Relaxed structures from a DFT study of the reaction O-H* + BCl3 → O-BCl2* + HCl (first ligand exchange) on amorphous InGaZnO4 with 6.9 OH per nm²

They can include metastable forms, forms that only their symmetry keeps from distorting, and reference structures, such as a clean host or a free molecule. Many lattices were held, and may come from another functional. Learned potentials proposed many of the starting structures, and made any amorphous part.

A slab (1 B, 3 Cl, 12 Ga, 14 H, 12 In, 55 O and 12 Zn atoms), relaxed in r2SCAN+rVV10 with the first 49 atoms held:
109
Lattice="10.829 0 0 0.3179 10.7511 0 0 0 27.5" pbc="T T F"
H 6.159 1.301 6.038
H 9.985 6.903 6
O 6.706 1.677 6.732
H 1.831 8.44 6.737
O 10.09 6.826 6.95
O 8.868 9.608 7.05
H 6.772 5.285 7.134
O 2.513 8.651 7.381
H 3.297 10.146 7.561
Zn 3.717 7.121 7.902
Zn 6.086 3.032 8.03
O 6.423 4.947 7.963
O 2.601 5.678 8.016
In 7.698 0.346 8.124
Zn 0.766 6.134 8.088
Ga 9.493 8.29 8.071
O 3.888 10.652 8.162
O 5.386 7.717 8.442
O 4.489 2.702 9.114
O 0.259 7.92 9.051
O 1.716 3.176 9.243
Zn 1.709 9.127 9.236
Ga 4.83 9.322 9.173
O 7.258 2.042 9.269
In 2.622 1.39 9.402
H 9.552 5.044 9.396
O 10.501 5.272 9.447
O 6.345 10.305 9.376
O 8.415 7.617 9.45
In 3.377 4.463 9.578
In 6.727 6.307 9.645
O 9.246 10.389 9.787
O 0.994 0.127 9.881
O 3.435 8.629 10.243
In 5.629 1.426 10.6
O 8.09 4.944 10.619
O 4.987 5.459 10.582
Ga 10.218 0.599 10.681
O 9.913 2.411 10.734
Zn 8.079 2.971 10.749
In 10.23 7.105 10.838
In 7.68 9.351 10.783
In 0.573 3.853 10.89
O 3.678 0.929 11.12
O 2.184 5.177 11.183
Zn 4.381 7.154 11.381
O 6.287 7.765 11.385
O 6.467 2.804 11.964
Zn 2.419 8.977 11.968
O 0.569 8.499 11.889
O 6.589 0.072 11.99
O 1.535 2.355 12.123
O 10.4 5.525 12.219
Zn 5.664 4.574 12.299
O 8.775 8.318 12.434
O 9.96 0.347 12.532
Ga 8.677 4.955 12.46
Ga 2.893 1.198 12.872
O 3.3 7.319 12.907
Ga 7.127 7.543 13.084
Ga 10.284 9.338 13.094
O 8.89 3.255 13.211
O 7.171 5.711 13.224
In 2.3 5.431 13.282
O 3.03 10.108 13.339
In 10.758 2.182 13.47
In 6.546 1.289 13.596
O 4.254 4.61 13.668
O 4.45 1.652 13.881
O 5.994 8.506 14.18
Zn 4.087 8.616 14.154
O 1.64 1.353 14.48
O 1.004 4.068 14.534
Ga 4.714 3.244 14.788
O 1.295 6.63 14.828
O 10.806 9.644 14.847
O 6.589 2.96 15.006
Ga 8.392 3.348 15.044
O 7.411 0.094 15.132
Zn 1.898 10.307 15.204
H 1.866 7.286 15.29
O 8.402 7.946 15.347
O 9.141 4.996 15.356
O 9.744 2.13 15.491
Ga 7.052 9.206 15.516
Ga 0.226 5.347 15.739
O 2.894 8.671 15.74
Zn 9.24 0.328 15.788
In 1.54 2.567 16.14
Zn 10.334 8.412 16.243
O 3.636 3.142 16.307
Ga 8.508 6.399 16.34
H 3.333 8.704 16.598
O 1.431 0.66 17.028
H 3.907 3.738 17.03
O 10.255 6.667 16.953
O 6.109 8.808 17.066
O 0.884 4.265 17.2
O 6.867 6.399 17.246
H 6.477 7.362 17.308
O 9.973 10.008 17.37
H 0.675 0.414 17.58
H 6.192 9.407 17.814
H 0.36 4.294 18.008
Cl 7.675 3.997 18.111
H 9.398 9.943 18.137
B 6.634 5.543 18.418
Cl 4.816 5.137 18.511
Cl 7.175 6.394 19.948

A slab (1 B, 3 Cl, 12 Ga, 14 H, 12 In, 55 O and 12 Zn atoms), relaxed in r2SCAN+rVV10 with the first 49 atoms held:
109
Lattice="10.829 0 0 0.3179 10.7511 0 0 0 27.5" pbc="T T F"
H 6.159 1.301 6.038
H 9.985 6.903 6
O 6.706 1.677 6.732
H 1.831 8.44 6.737
O 10.09 6.826 6.95
O 8.868 9.608 7.05
H 6.772 5.285 7.134
O 2.513 8.651 7.381
H 3.297 10.146 7.561
Zn 3.717 7.121 7.902
Zn 6.086 3.032 8.03
O 6.423 4.947 7.963
O 2.601 5.678 8.016
In 7.698 0.346 8.124
Zn 0.766 6.134 8.088
Ga 9.493 8.29 8.071
O 3.888 10.652 8.162
O 5.386 7.717 8.442
O 4.489 2.702 9.114
O 0.259 7.92 9.051
O 1.716 3.176 9.243
Zn 1.709 9.127 9.236
Ga 4.83 9.322 9.173
O 7.258 2.042 9.269
In 2.622 1.39 9.402
H 9.552 5.044 9.396
O 10.501 5.272 9.447
O 6.345 10.305 9.376
O 8.415 7.617 9.45
In 3.377 4.463 9.578
In 6.727 6.307 9.645
O 9.246 10.389 9.787
O 0.994 0.127 9.881
O 3.435 8.629 10.243
In 5.629 1.426 10.6
O 8.09 4.944 10.619
O 4.987 5.459 10.582
Ga 10.218 0.599 10.681
O 9.913 2.411 10.734
Zn 8.079 2.971 10.749
In 10.23 7.105 10.838
In 7.68 9.351 10.783
In 0.573 3.853 10.89
O 3.678 0.929 11.12
O 2.184 5.177 11.183
Zn 4.381 7.154 11.381
O 6.287 7.765 11.385
O 6.467 2.804 11.964
Zn 2.419 8.977 11.968
O 0.563 8.514 11.878
O 6.596 0.074 11.998
O 1.53 2.359 12.123
O 10.399 5.532 12.215
Zn 5.657 4.569 12.307
Ga 8.676 4.96 12.445
O 9.943 0.354 12.528
O 8.766 8.318 12.454
Ga 2.893 1.198 12.874
O 3.31 7.318 12.907
Ga 7.121 7.513 13.066
Ga 10.286 9.344 13.097
O 7.172 5.694 13.221
O 8.9 3.31 13.269
In 2.295 5.417 13.284
O 3.05 10.104 13.332
In 10.748 2.187 13.477
In 6.568 1.294 13.609
O 4.247 4.594 13.672
O 4.463 1.637 13.876
Zn 4.103 8.618 14.142
O 6.022 8.473 14.201
O 1.642 1.341 14.463
O 0.942 4.055 14.54
Ga 4.709 3.222 14.788
O 1.324 6.591 14.8
O 10.817 9.653 14.837
O 6.594 2.952 15.023
Ga 8.4 3.399 15.097
O 7.415 0.09 15.167
Zn 1.903 10.296 15.191
H 1.881 7.259 15.256
O 9.742 2.119 15.493
O 8.483 7.923 15.489
Ga 7.16 9.162 15.464
O 9.108 4.947 15.74
O 2.918 8.672 15.733
Zn 9.257 0.325 15.833
Ga 0.219 5.347 15.778
In 1.484 2.535 16.134
O 3.603 3.109 16.29
Zn 10.402 8.426 16.272
H 3.297 8.719 16.617
O 6.618 6.1 16.719
Ga 8.53 6.481 16.702
H 5.92 7.745 16.849
H 3.687 3.85 16.912
O 1.42 0.627 17.015
O 10.43 6.689 16.965
O 6.048 8.717 17.036
O 1 4.264 17.212
O 10.055 10.033 17.398
H 0.661 0.354 17.553
B 6.027 5.321 17.583
H 6.644 8.639 17.835
H 0.543 4.326 18.057
Cl 4.321 5.671 18.055
H 9.442 9.814 18.111
Cl 6.784 3.908 18.341
Cl 8.171 7.594 18.778

A slab (1 B, 3 Cl, 12 Ga, 14 H, 12 In, 55 O and 12 Zn atoms), relaxed in r2SCAN+rVV10 with the first 49 atoms held:
109
Lattice="10.829 0 0 0.3179 10.7511 0 0 0 27.5" pbc="T T F"
H 6.159 1.301 6.038
H 9.985 6.903 6
O 6.706 1.677 6.732
H 1.831 8.44 6.737
O 10.09 6.826 6.95
O 8.868 9.608 7.05
H 6.772 5.285 7.134
O 2.513 8.651 7.381
H 3.297 10.146 7.561
Zn 3.717 7.121 7.902
Zn 6.086 3.032 8.03
O 6.423 4.947 7.963
O 2.601 5.678 8.016
In 7.698 0.346 8.124
Zn 0.766 6.134 8.088
Ga 9.493 8.29 8.071
O 3.888 10.652 8.162
O 5.386 7.717 8.442
O 4.489 2.702 9.114
O 0.259 7.92 9.051
O 1.716 3.176 9.243
Zn 1.709 9.127 9.236
Ga 4.83 9.322 9.173
O 7.258 2.042 9.269
In 2.622 1.39 9.402
H 9.552 5.044 9.396
O 10.501 5.272 9.447
O 6.345 10.305 9.376
O 8.415 7.617 9.45
In 3.377 4.463 9.578
In 6.727 6.307 9.645
O 9.246 10.389 9.787
O 0.994 0.127 9.881
O 3.435 8.629 10.243
In 5.629 1.426 10.6
O 8.09 4.944 10.619
O 4.987 5.459 10.582
Ga 10.218 0.599 10.681
O 9.913 2.411 10.734
Zn 8.079 2.971 10.749
In 10.23 7.105 10.838
In 7.68 9.351 10.783
In 0.573 3.853 10.89
O 3.678 0.929 11.12
O 2.184 5.177 11.183
Zn 4.381 7.154 11.381
O 6.287 7.765 11.385
O 6.467 2.804 11.964
Zn 2.419 8.977 11.968
O 0.566 8.511 11.879
O 6.575 0.066 11.981
O 1.539 2.361 12.125
O 10.398 5.534 12.22
Zn 5.657 4.563 12.296
Ga 8.671 4.968 12.449
O 8.765 8.318 12.447
O 9.949 0.352 12.528
Ga 2.904 1.199 12.879
O 3.306 7.31 12.911
Ga 7.112 7.542 13.095
Ga 10.274 9.341 13.086
O 8.909 3.3 13.245
O 7.168 5.711 13.222
In 2.298 5.411 13.278
O 3.056 10.096 13.342
In 10.753 2.184 13.461
In 6.527 1.264 13.598
O 4.221 4.542 13.621
O 4.446 1.647 13.912
O 6.017 8.525 14.22
Zn 4.104 8.591 14.159
O 1.628 1.331 14.462
O 0.974 4.054 14.545
Ga 4.729 3.256 14.821
O 1.299 6.603 14.808
O 10.818 9.633 14.831
O 6.603 2.909 15.003
O 7.467 0.06 15.071
Ga 8.392 3.343 15.064
Zn 1.906 10.286 15.175
H 1.866 7.278 15.251
O 8.422 7.889 15.407
O 9.767 2.127 15.498
Ga 7.117 9.191 15.546
O 9.12 4.944 15.585
O 2.879 8.642 15.726
Zn 9.261 0.326 15.78
Ga 0.245 5.337 15.766
In 1.499 2.529 16.128
Zn 10.372 8.418 16.237
O 3.61 3.081 16.326
Cl 5.342 5.737 16.251
Ga 8.573 6.422 16.503
H 3.239 8.598 16.618
H 3.729 3.829 16.928
O 1.411 0.621 17.018
O 10.364 6.687 16.983
O 0.968 4.261 17.211
O 6.533 8.987 17.287
O 9.963 10.007 17.37
H 0.651 0.367 17.561
H 6.001 9.663 17.715
H 6.903 7.626 17.79
B 6.243 5.652 17.946
O 7.297 6.669 17.886
H 0.496 4.318 18.048
H 9.278 9.911 18.039
Cl 7.085 4.006 18.107
Cl 5.056 5.993 19.279

A slab (1 B, 3 Cl, 12 Ga, 14 H, 12 In, 55 O and 12 Zn atoms), relaxed in r2SCAN+rVV10 with the first 49 atoms held:
109
Lattice="10.829 0 0 0.3179 10.7511 0 0 0 27.5" pbc="T T F"
H 6.159 1.301 6.038
H 9.985 6.903 6
O 6.706 1.677 6.732
H 1.831 8.44 6.737
O 10.09 6.826 6.95
O 8.868 9.608 7.05
H 6.772 5.285 7.134
O 2.513 8.651 7.381
H 3.297 10.146 7.561
Zn 3.717 7.121 7.902
Zn 6.086 3.032 8.03
O 6.423 4.947 7.963
O 2.601 5.678 8.016
In 7.698 0.346 8.124
Zn 0.766 6.134 8.088
Ga 9.493 8.29 8.071
O 3.888 10.652 8.162
O 5.386 7.717 8.442
O 4.489 2.702 9.114
O 0.259 7.92 9.051
O 1.716 3.176 9.243
Zn 1.709 9.127 9.236
Ga 4.83 9.322 9.173
O 7.258 2.042 9.269
In 2.622 1.39 9.402
H 9.552 5.044 9.396
O 10.501 5.272 9.447
O 6.345 10.305 9.376
O 8.415 7.617 9.45
In 3.377 4.463 9.578
In 6.727 6.307 9.645
O 9.246 10.389 9.787
O 0.994 0.127 9.881
O 3.435 8.629 10.243
In 5.629 1.426 10.6
O 8.09 4.944 10.619
O 4.987 5.459 10.582
Ga 10.218 0.599 10.681
O 9.913 2.411 10.734
Zn 8.079 2.971 10.749
In 10.23 7.105 10.838
In 7.68 9.351 10.783
In 0.573 3.853 10.89
O 3.678 0.929 11.12
O 2.184 5.177 11.183
Zn 4.381 7.154 11.381
O 6.287 7.765 11.385
O 6.467 2.804 11.964
Zn 2.419 8.977 11.968
O 0.569 8.498 11.891
O 6.589 0.072 11.991
O 1.535 2.355 12.123
O 10.401 5.526 12.218
Zn 5.665 4.574 12.298
O 8.775 8.32 12.434
O 9.962 0.347 12.532
Ga 8.677 4.957 12.46
Ga 2.893 1.2 12.873
O 3.3 7.321 12.906
Ga 7.126 7.547 13.085
Ga 10.285 9.339 13.095
O 8.89 3.255 13.206
O 7.171 5.714 13.224
In 2.301 5.434 13.281
O 3.026 10.111 13.339
In 10.758 2.183 13.47
In 6.542 1.287 13.599
O 4.255 4.614 13.667
O 4.448 1.654 13.883
O 5.99 8.508 14.18
Zn 4.083 8.619 14.153
O 1.641 1.357 14.481
O 1.009 4.071 14.533
Ga 4.716 3.248 14.786
O 1.296 6.635 14.824
O 10.803 9.649 14.85
O 6.59 2.964 15.004
Ga 8.393 3.353 15.038
O 7.398 0.094 15.144
Zn 1.895 10.312 15.205
O 9.148 5.003 15.332
H 1.867 7.293 15.287
O 8.397 7.953 15.346
O 9.742 2.132 15.488
Ga 7.04 9.204 15.525
Ga 0.227 5.353 15.733
O 2.892 8.676 15.741
Zn 9.231 0.333 15.787
In 1.543 2.575 16.14
Zn 10.327 8.42 16.248
O 3.639 3.148 16.306
Ga 8.51 6.398 16.323
H 3.333 8.709 16.598
O 10.251 6.669 16.947
O 1.433 0.667 17.03
H 3.921 3.727 17.038
O 6.097 8.776 17.066
O 0.88 4.27 17.198
O 6.86 6.359 17.219
H 6.464 7.318 17.288
O 9.97 10.017 17.371
H 0.676 0.423 17.581
H 6.191 9.352 17.831
H 0.343 4.293 17.998
Cl 7.752 3.986 18.089
H 9.401 9.957 18.143
B 6.679 5.512 18.407
Cl 4.881 5.058 18.559
Cl 7.25 6.392 19.91

A slab (1 B, 3 Cl, 12 Ga, 14 H, 12 In, 55 O and 12 Zn atoms), relaxed in r2SCAN+rVV10 with the first 49 atoms held:
109
Lattice="10.829 0 0 0.3179 10.7511 0 0 0 27.5" pbc="T T F"
H 6.159 1.301 6.038
H 9.985 6.903 6
O 6.706 1.677 6.732
H 1.831 8.44 6.737
O 10.09 6.826 6.95
O 8.868 9.608 7.05
H 6.772 5.285 7.134
O 2.513 8.651 7.381
H 3.297 10.146 7.561
Zn 3.717 7.121 7.902
Zn 6.086 3.032 8.03
O 6.423 4.947 7.963
O 2.601 5.678 8.016
In 7.698 0.346 8.124
Zn 0.766 6.134 8.088
Ga 9.493 8.29 8.071
O 3.888 10.652 8.162
O 5.386 7.717 8.442
O 4.489 2.702 9.114
O 0.259 7.92 9.051
O 1.716 3.176 9.243
Zn 1.709 9.127 9.236
Ga 4.83 9.322 9.173
O 7.258 2.042 9.269
In 2.622 1.39 9.402
H 9.552 5.044 9.396
O 10.501 5.272 9.447
O 6.345 10.305 9.376
O 8.415 7.617 9.45
In 3.377 4.463 9.578
In 6.727 6.307 9.645
O 9.246 10.389 9.787
O 0.994 0.127 9.881
O 3.435 8.629 10.243
In 5.629 1.426 10.6
O 8.09 4.944 10.619
O 4.987 5.459 10.582
Ga 10.218 0.599 10.681
O 9.913 2.411 10.734
Zn 8.079 2.971 10.749
In 10.23 7.105 10.838
In 7.68 9.351 10.783
In 0.573 3.853 10.89
O 3.678 0.929 11.12
O 2.184 5.177 11.183
Zn 4.381 7.154 11.381
O 6.287 7.765 11.385
O 6.467 2.804 11.964
Zn 2.419 8.977 11.968
O 0.559 8.516 11.881
O 6.591 0.07 11.989
O 1.528 2.365 12.133
O 10.404 5.541 12.218
Zn 5.659 4.564 12.302
Ga 8.676 4.978 12.44
O 9.947 0.354 12.531
O 8.762 8.315 12.482
Ga 2.887 1.197 12.875
O 3.303 7.319 12.903
Ga 7.099 7.532 13.064
Ga 10.286 9.346 13.104
O 8.913 3.326 13.247
O 7.177 5.709 13.231
In 2.291 5.426 13.288
O 3.043 10.106 13.334
In 10.748 2.186 13.484
In 6.533 1.254 13.619
O 4.245 4.6 13.663
O 4.447 1.65 13.876
O 6.021 8.467 14.204
Zn 4.098 8.607 14.158
O 1.633 1.343 14.477
O 0.939 4.062 14.563
Ga 4.723 3.241 14.785
O 1.321 6.592 14.823
O 10.792 9.64 14.858
O 6.593 2.935 15
Ga 8.389 3.38 15.058
O 7.366 0.044 15.168
Zn 1.907 10.3 15.215
H 1.87 7.274 15.275
O 9.711 2.105 15.472
Ga 6.979 9.175 15.619
O 9.073 4.945 15.709
O 2.9 8.665 15.73
Zn 9.199 0.308 15.788
Ga 0.223 5.359 15.799
O 8.375 7.999 15.819
In 1.506 2.555 16.144
O 3.605 3.157 16.277
Zn 10.338 8.459 16.322
H 3.402 8.717 16.555
Ga 8.529 6.397 16.725
O 5.745 8.782 16.947
O 1.453 0.655 17.042
O 6.484 6.235 16.996
O 10.402 6.705 16.987
H 6.107 7.179 17.001
H 3.987 3.498 17.098
O 0.924 4.249 17.237
O 10.074 10.114 17.417
H 0.659 0.39 17.534
H 5.855 9.193 17.81
H 0.433 4.285 18.064
Cl 6.149 3.802 18.173
H 9.486 10.047 18.174
B 6.319 5.625 18.281
Cl 8.19 5.939 19.042
Cl 5.101 6.42 19.348

A slab (1 B, 3 Cl, 12 Ga, 14 H, 12 In, 55 O and 12 Zn atoms), relaxed in r2SCAN+rVV10 with the first 49 atoms held:
109
Lattice="10.829 0 0 0.3179 10.7511 0 0 0 27.5" pbc="T T F"
H 6.159 1.301 6.038
H 9.985 6.903 6
O 6.706 1.677 6.732
H 1.832 8.44 6.737
O 10.09 6.826 6.95
O 8.868 9.608 7.05
H 6.772 5.285 7.134
O 2.513 8.651 7.381
H 3.297 10.146 7.561
Zn 3.717 7.121 7.902
Zn 6.086 3.032 8.03
O 6.423 4.947 7.963
O 2.601 5.678 8.016
In 7.698 0.346 8.124
Zn 0.766 6.134 8.088
Ga 9.493 8.29 8.071
O 3.888 10.652 8.162
O 5.386 7.717 8.442
O 4.489 2.702 9.114
O 0.259 7.92 9.051
O 1.716 3.176 9.243
Zn 1.709 9.127 9.236
Ga 4.83 9.322 9.173
O 7.258 2.042 9.269
In 2.622 1.39 9.402
H 9.552 5.044 9.396
O 10.501 5.272 9.447
O 8.415 7.617 9.45
O 6.345 10.305 9.376
In 3.377 4.463 9.578
In 6.727 6.307 9.645
O 9.246 10.39 9.787
O 0.994 0.127 9.881
O 3.435 8.628 10.243
In 5.629 1.426 10.6
O 8.09 4.944 10.619
O 4.987 5.459 10.582
Ga 10.218 0.599 10.681
O 9.913 2.411 10.734
Zn 8.079 2.971 10.749
In 10.23 7.105 10.838
In 7.68 9.351 10.783
In 0.573 3.853 10.89
O 3.678 0.929 11.12
O 2.184 5.177 11.183
Zn 4.381 7.154 11.381
O 6.286 7.765 11.385
O 6.467 2.804 11.964
Zn 2.419 8.978 11.968
O 0.567 8.51 11.88
O 6.583 0.07 11.983
O 1.538 2.362 12.127
O 10.398 5.533 12.22
Zn 5.655 4.564 12.296
Ga 8.671 4.966 12.449
O 8.768 8.317 12.445
O 9.95 0.354 12.53
Ga 2.904 1.2 12.88
O 3.304 7.31 12.91
Ga 7.116 7.538 13.089
Ga 10.277 9.343 13.084
O 8.906 3.299 13.248
O 7.168 5.708 13.222
In 2.291 5.416 13.279
O 3.058 10.097 13.341
In 10.753 2.187 13.464
In 6.53 1.27 13.6
O 4.216 4.547 13.619
O 4.447 1.649 13.912
O 6.017 8.521 14.202
Zn 4.103 8.584 14.164
O 1.627 1.333 14.463
O 0.969 4.058 14.548
Ga 4.725 3.259 14.817
O 1.297 6.61 14.818
O 10.822 9.639 14.83
O 6.599 2.916 15.005
O 7.458 0.068 15.09
Ga 8.389 3.351 15.068
Zn 1.921 10.289 15.181
H 1.874 7.272 15.269
O 8.423 7.903 15.412
O 9.76 2.131 15.502
Ga 7.102 9.192 15.534
O 9.118 4.955 15.582
O 2.888 8.643 15.734
Zn 9.264 0.325 15.772
Ga 0.242 5.341 15.773
In 1.499 2.531 16.131
Zn 10.389 8.419 16.235
O 3.602 3.097 16.319
Cl 5.328 5.741 16.257
Ga 8.571 6.434 16.507
H 3.292 8.633 16.609
H 3.719 3.854 16.911
O 1.428 0.625 17.022
O 10.36 6.693 16.991
O 0.96 4.262 17.214
O 6.341 8.96 17.207
O 9.999 10.015 17.367
H 0.659 0.362 17.549
H 6.858 7.66 17.742
H 6.199 9.742 17.748
B 6.239 5.68 17.946
O 7.276 6.713 17.87
Cl 7.118 4.048 18.105
H 0.502 4.324 18.058
H 9.379 9.937 18.097
Cl 5.059 5.999 19.288

A slab (1 B, 3 Cl, 12 Ga, 14 H, 12 In, 55 O and 12 Zn atoms), relaxed in r2SCAN+rVV10 with the first 49 atoms held:
109
Lattice="10.829 0 0 0.3179 10.7511 0 0 0 27.5" pbc="T T F"
H 6.159 1.301 6.038
H 9.985 6.903 6
O 6.706 1.677 6.732
H 1.831 8.44 6.737
O 10.09 6.826 6.95
O 8.868 9.608 7.05
H 6.772 5.285 7.134
O 2.513 8.651 7.381
H 3.297 10.146 7.561
Zn 3.717 7.121 7.902
Zn 6.086 3.032 8.03
O 6.423 4.947 7.963
O 2.601 5.678 8.016
In 7.698 0.346 8.124
Zn 0.766 6.134 8.088
Ga 9.493 8.29 8.071
O 3.888 10.652 8.162
O 5.386 7.717 8.442
O 4.489 2.702 9.114
O 0.259 7.92 9.051
O 1.716 3.176 9.243
Zn 1.709 9.127 9.236
Ga 4.83 9.322 9.173
O 7.258 2.042 9.269
In 2.622 1.39 9.402
H 9.552 5.044 9.396
O 10.501 5.272 9.447
O 6.345 10.305 9.376
O 8.415 7.617 9.45
In 3.377 4.463 9.578
In 6.727 6.307 9.645
O 9.246 10.389 9.787
O 0.994 0.127 9.881
O 3.435 8.629 10.243
In 5.629 1.426 10.6
O 8.09 4.944 10.619
O 4.987 5.459 10.582
Ga 10.218 0.599 10.681
O 9.913 2.411 10.734
Zn 8.079 2.971 10.749
In 10.23 7.105 10.838
In 7.68 9.351 10.783
In 0.573 3.853 10.89
O 3.678 0.929 11.12
O 2.184 5.177 11.183
Zn 4.381 7.154 11.381
O 6.287 7.765 11.385
O 6.467 2.804 11.964
Zn 2.419 8.977 11.968
O 0.583 8.506 11.899
O 6.641 0.123 11.954
O 1.552 2.346 12.21
O 10.398 5.511 12.211
Zn 5.675 4.587 12.29
O 8.805 8.294 12.32
O 10.011 0.34 12.531
Ga 8.66 4.974 12.451
Ga 2.932 1.221 12.872
O 3.289 7.35 12.902
Ga 10.222 9.31 13.074
O 8.877 3.267 13.209
O 7.135 5.71 13.181
Ga 7.19 7.574 13.184
In 2.294 5.446 13.268
O 3.028 10.106 13.393
In 10.726 2.18 13.485
In 6.54 1.302 13.588
O 4.241 4.628 13.654
O 4.431 1.685 13.911
O 6.031 8.832 14.021
Zn 4.184 8.582 14.089
O 0.955 4.144 14.495
O 1.551 1.333 14.672
O 1.198 6.715 14.67
Ga 4.725 3.291 14.797
O 10.648 9.626 14.831
O 8.182 7.791 14.922
Zn 1.738 10.207 14.88
O 7.49 0.143 15.034
O 6.582 2.98 15.033
Ga 8.385 3.405 15.031
H 1.721 7.335 15.204
O 9.115 5.028 15.413
O 9.765 2.205 15.522
Ga 7.128 9.244 15.464
Zn 9.251 0.363 15.726
Ga 10.953 5.503 15.656
In 1.442 2.774 16.106
Cl 4.131 7.437 16.213
O 3.583 3.277 16.305
Ga 8.4 6.543 16.27
O 1.885 9.001 16.391
Zn 10.765 8.61 16.602
O 10.169 6.865 16.824
H 3.693 4.057 16.865
O 0.937 4.535 17.133
Cl 4.105 10.396 17.141
B 2.994 8.811 17.159
O 7.06 5.957 17.302
O 7.128 9.005 17.266
O 10.226 10.343 17.441
H 6.578 6.725 17.632
H 0.335 0.711 17.721
H 6.392 9.446 17.706
O 1.121 1.336 17.773
H 1.91 0.765 17.858
H 0.491 4.629 17.981
H 9.523 10.248 18.095
Cl 2.726 8.219 18.857

A slab (1 B, 2 Cl, 12 Ga, 13 H, 12 In, 55 O and 12 Zn atoms), relaxed in r2SCAN+rVV10 with the first 49 atoms held:
107
Lattice="10.829 0 0 0.3179 10.7511 0 0 0 27.5" pbc="T T F"
H 6.159 1.301 6.038
H 9.985 6.903 6
O 6.706 1.677 6.732
H 1.831 8.44 6.737
O 10.09 6.826 6.95
O 8.868 9.608 7.05
H 6.772 5.285 7.134
O 2.513 8.651 7.381
H 3.297 10.146 7.561
Zn 3.717 7.121 7.902
Zn 6.086 3.032 8.03
O 6.423 4.947 7.963
O 2.601 5.678 8.016
In 7.698 0.346 8.124
Zn 0.766 6.134 8.088
Ga 9.493 8.29 8.071
O 3.888 10.652 8.162
O 5.386 7.717 8.442
O 4.489 2.702 9.114
O 0.259 7.92 9.051
O 1.716 3.176 9.243
Zn 1.709 9.127 9.236
Ga 4.83 9.322 9.173
O 7.258 2.042 9.269
In 2.622 1.39 9.402
H 9.552 5.044 9.396
O 10.501 5.272 9.447
O 6.345 10.305 9.376
O 8.415 7.617 9.45
In 3.377 4.463 9.578
In 6.727 6.307 9.645
O 9.246 10.389 9.787
O 0.994 0.127 9.881
O 3.435 8.629 10.243
In 5.629 1.426 10.6
O 8.09 4.944 10.619
O 4.987 5.459 10.582
Ga 10.218 0.599 10.681
O 9.913 2.411 10.734
Zn 8.079 2.971 10.749
In 10.23 7.105 10.838
In 7.68 9.351 10.783
In 0.573 3.853 10.89
O 3.678 0.929 11.12
O 2.184 5.177 11.183
Zn 4.381 7.154 11.381
O 6.287 7.765 11.385
O 6.467 2.804 11.964
Zn 2.419 8.977 11.968
O 0.557 8.498 11.921
O 6.572 0.062 11.983
O 1.539 2.344 12.112
O 10.407 5.539 12.213
Zn 5.657 4.566 12.301
Ga 8.677 4.99 12.441
O 9.97 0.328 12.544
O 8.756 8.304 12.498
Ga 2.896 1.187 12.874
O 3.326 7.332 12.917
O 8.878 3.287 13.15
Ga 7.084 7.531 13.066
Ga 10.269 9.325 13.14
O 7.158 5.705 13.205
In 2.302 5.451 13.284
O 3.065 10.096 13.329
In 10.749 2.203 13.433
In 6.542 1.274 13.6
O 4.251 4.614 13.676
O 4.448 1.655 13.886
Zn 4.145 8.621 14.184
O 6.065 8.394 14.298
O 1.625 1.311 14.467
O 0.981 4.074 14.493
Ga 4.722 3.246 14.787
O 1.287 6.633 14.813
O 10.73 9.598 14.94
O 7.447 0.038 15.043
O 6.595 2.951 15.017
Ga 8.383 3.428 14.97
Zn 1.874 10.259 15.17
H 1.859 7.28 15.289
O 9.741 2.194 15.392
O 9.088 5.07 15.366
Zn 9.233 0.367 15.641
Ga 0.19 5.346 15.714
O 2.902 8.678 15.716
Ga 6.961 9.255 15.692
In 1.47 2.553 16.091
O 8.382 8.171 16.132
O 3.608 3.121 16.298
Zn 10.429 8.389 16.464
H 3.387 8.8 16.546
Ga 8.491 6.371 16.609
H 3.708 3.834 16.941
O 5.59 9.482 16.87
O 1.099 0.666 16.964
O 10.313 6.557 17.004
O 0.957 4.256 17.158
H 5.585 10.348 17.289
O 7.086 5.653 17.462
O 9.654 0.346 17.612
H 6.584 6.319 17.944
B 0.247 0.348 17.983
H 0.493 4.275 18.003
Cl 0.845 9.07 18.328
H 9.063 0.192 18.357
Cl 0.492 1.215 19.595
